Relaxed structures: Pnma NdBO3(101) on I4/mmm Ba2ZrS4(001)

1 cell of NdBO3(101) on 2 of Ba2ZrS4(001), with [010] along [010]; the film is strained by +0.4% and −1.6% in the plane and +1.1% along its normal. The learned potential PET-MAD placed the film on the substrate, for up to three pairs of terminations. DFT then relaxed up to 6 Å on each side of the interface, with the rest of the substrate held and the rest of the film rigid, and the same atoms of each slab alone.

The interface (16 B, 12 Ba, 16 Nd, 48 O, 24 S and 6 Zr atoms), relaxed in r2SCAN+rVV10:
122
Lattice="4.9585 0 0 0 9.917 0 0 0 56" pbc="T T F"
S 4.952 4.953 7.423
S 4.952 9.911 7.423
Ba 2.486 2.478 7.858
Ba 2.486 7.436 7.858
S 0.006 2.477 9.997
Zr 0.003 4.956 9.961
S 2.48 4.956 9.996
S 0.006 7.435 9.997
Zr 0.003 9.915 9.961
S 2.48 9.915 9.996
Ba 2.479 2.479 12.232
Ba 2.479 7.438 12.232
S 0 0 12.575
S 0 4.958 12.575
S 2.479 2.479 15.299
S 2.479 7.438 15.299
Ba 0 0 15.642
Ba 0 4.958 15.642
S 2.479 0 17.878
S 0 2.479 17.878
Zr 2.479 2.479 17.878
S 2.479 4.958 17.878
S 0 7.438 17.878
Zr 2.479 7.438 17.878
Ba 0 0 20.114
Ba 0 4.958 20.114
S 2.479 2.479 20.457
S 2.479 7.438 20.457
S 0 0 23.181
S 0 4.958 23.181
Ba 2.479 2.479 23.524
Ba 2.479 7.438 23.524
S 2.479 4.901 25.745
Zr 0 4.953 25.681
S 0 7.435 25.696
S 0 2.445 25.795
Zr 0.001 9.857 25.779
S 2.48 9.854 25.855
Ba 2.48 2.364 27.938
S 0.002 5.192 28.189
Ba 2.482 7.485 28.532
S 0.002 9.874 28.528
O 1.297 2.801 30.373
O 3.667 2.8 30.372
B 2.482 3.328 30.774
Nd 0.003 4.865 30.848
O 1.183 7.085 30.983
O 3.78 7.088 30.98
Nd 0.003 1.043 31.349
B 0.002 7.683 31.323
O 2.483 4.515 31.479
O 2.482 0.389 31.912
O 0.003 8.739 32.212
B 2.482 1.395 32.852
Nd 2.482 8.058 32.864
O 0.004 4.579 33.179
O 1.308 1.954 33.271
O 3.656 1.954 33.271
B 0.004 5.816 33.771
Nd 2.483 4.211 33.854
O 1.186 6.392 34.125
O 3.779 6.392 34.123
O 1.302 9.273 34.923
O 3.663 9.274 34.925
Nd 0.004 1.456 35.276
B 2.483 9.805 35.364
O 1.189 3.73 35.778
O 3.779 3.732 35.775
O 2.482 1.035 36.125
Nd 0.004 7.558 36.081
B 0.005 4.287 36.171
O 2.483 7.045 36.698
O 0.005 5.293 37.09
B 2.484 8.049 37.619
O 0.002 1.386 37.664
Nd 2.483 4.776 37.708
O 1.3 8.605 38.013
O 3.669 8.603 38.016
B 0.004 2.511 38.425
Nd 2.483 0.926 38.501
O 1.188 3.035 38.87
O 3.779 3.038 38.869
O 1.301 6.004 39.626
O 3.668 6.007 39.628
Nd 0.004 8.114 39.997
B 2.483 6.532 40.071
O 1.189 0.436 40.485
O 3.779 0.438 40.482
Nd 0.004 4.264 40.788
O 2.482 7.658 40.832
B 0.005 0.993 40.878
O 2.483 3.751 41.405
O 0.005 1.999 41.798
B 2.484 4.755 42.327
Nd 2.483 1.482 42.415
O 0.002 8.009 42.371
O 1.3 5.311 42.721
O 3.669 5.309 42.723
Nd 2.483 7.569 43.243
B 0.002 9.142 43.165
O 1.177 9.665 43.623
O 3.786 9.668 43.617
O 1.311 2.665 44.407
O 3.661 2.666 44.409
B 2.486 3.202 44.829
Nd 0.006 4.812 44.76
O 1.181 7.062 45.318
O 3.793 7.071 45.31
O 2.485 4.393 45.532
Nd 0.004 0.997 45.746
B 0.008 7.625 45.736
O 2.487 0.316 46.467
O 0.01 8.62 46.676
B 2.486 1.486 47.214
O 0.007 4.696 47.208
Nd 2.486 7.963 47.22
O 1.315 2.118 47.481
O 3.659 2.111 47.493
Nd 2.486 4.235 47.855
B 0.006 5.842 48.013
O 1.211 6.333 48.391
O 3.758 6.335 48.383

The strained slab of Pnma NdBO3(101) alone (16 B, 16 Nd and 48 O atoms), relaxed in r2SCAN+rVV10:
80
Lattice="4.9585 0 0 0 9.917 0 0 0 32" pbc="T T F"
O 1.269 2.682 7.071
O 3.694 2.673 7.066
B 2.484 3.173 7.412
Nd 0 4.755 7.577
O 1.171 6.865 7.88
O 3.791 6.882 7.855
B 0.003 7.516 8.122
Nd 0.005 1.08 8.238
O 2.49 4.351 8.174
O 2.485 0.376 8.734
O 0.006 8.714 8.821
Nd 2.484 7.994 9.544
B 2.485 1.388 9.653
O 0.008 4.584 9.839
O 1.311 1.962 10.064
O 3.659 1.96 10.065
B 0.007 5.807 10.489
Nd 2.486 4.214 10.574
O 1.186 6.353 10.887
O 3.785 6.358 10.875
O 1.303 9.257 11.671
O 3.672 9.257 11.675
Nd 0.007 1.433 12.066
B 2.487 9.782 12.106
O 1.194 3.709 12.529
O 3.783 3.711 12.526
Nd 0.008 7.538 12.832
O 2.486 1.014 12.875
B 0.009 4.266 12.921
O 2.487 7.024 13.449
O 0.009 5.272 13.841
O 0.006 1.365 14.415
B 2.489 8.028 14.37
Nd 2.487 4.755 14.458
O 1.304 8.584 14.764
O 3.673 8.582 14.766
B 0.009 2.49 15.175
Nd 2.487 0.905 15.251
O 1.192 3.014 15.621
O 3.784 3.017 15.62
O 1.305 5.984 16.376
O 3.672 5.987 16.378
Nd 0.008 8.093 16.747
B 2.487 6.511 16.821
O 1.194 0.415 17.236
O 3.783 0.417 17.233
Nd 0.008 4.244 17.539
B 0.009 0.972 17.628
O 2.486 7.637 17.582
O 2.487 3.73 18.156
O 0.009 1.978 18.548
B 2.489 4.734 19.077
O 0.006 7.988 19.122
Nd 2.487 1.461 19.166
O 1.304 5.29 19.471
O 3.673 5.288 19.473
B 0.007 9.121 19.916
Nd 2.487 7.548 19.994
O 1.181 9.644 20.374
O 3.79 9.647 20.368
O 1.316 2.644 21.158
O 3.665 2.645 21.159
Nd 0.011 4.791 21.51
B 2.49 3.181 21.579
O 1.185 7.041 22.069
O 3.797 7.051 22.06
O 2.49 4.372 22.282
Nd 0.009 0.976 22.496
B 0.013 7.604 22.487
O 2.492 0.295 23.217
O 0.014 8.599 23.427
B 2.491 1.465 23.964
O 0.011 4.675 23.958
Nd 2.49 7.942 23.971
O 1.319 2.097 24.231
O 3.664 2.09 24.244
Nd 2.49 4.214 24.605
B 0.01 5.821 24.763
O 1.215 6.312 25.142
O 3.762 6.314 25.133
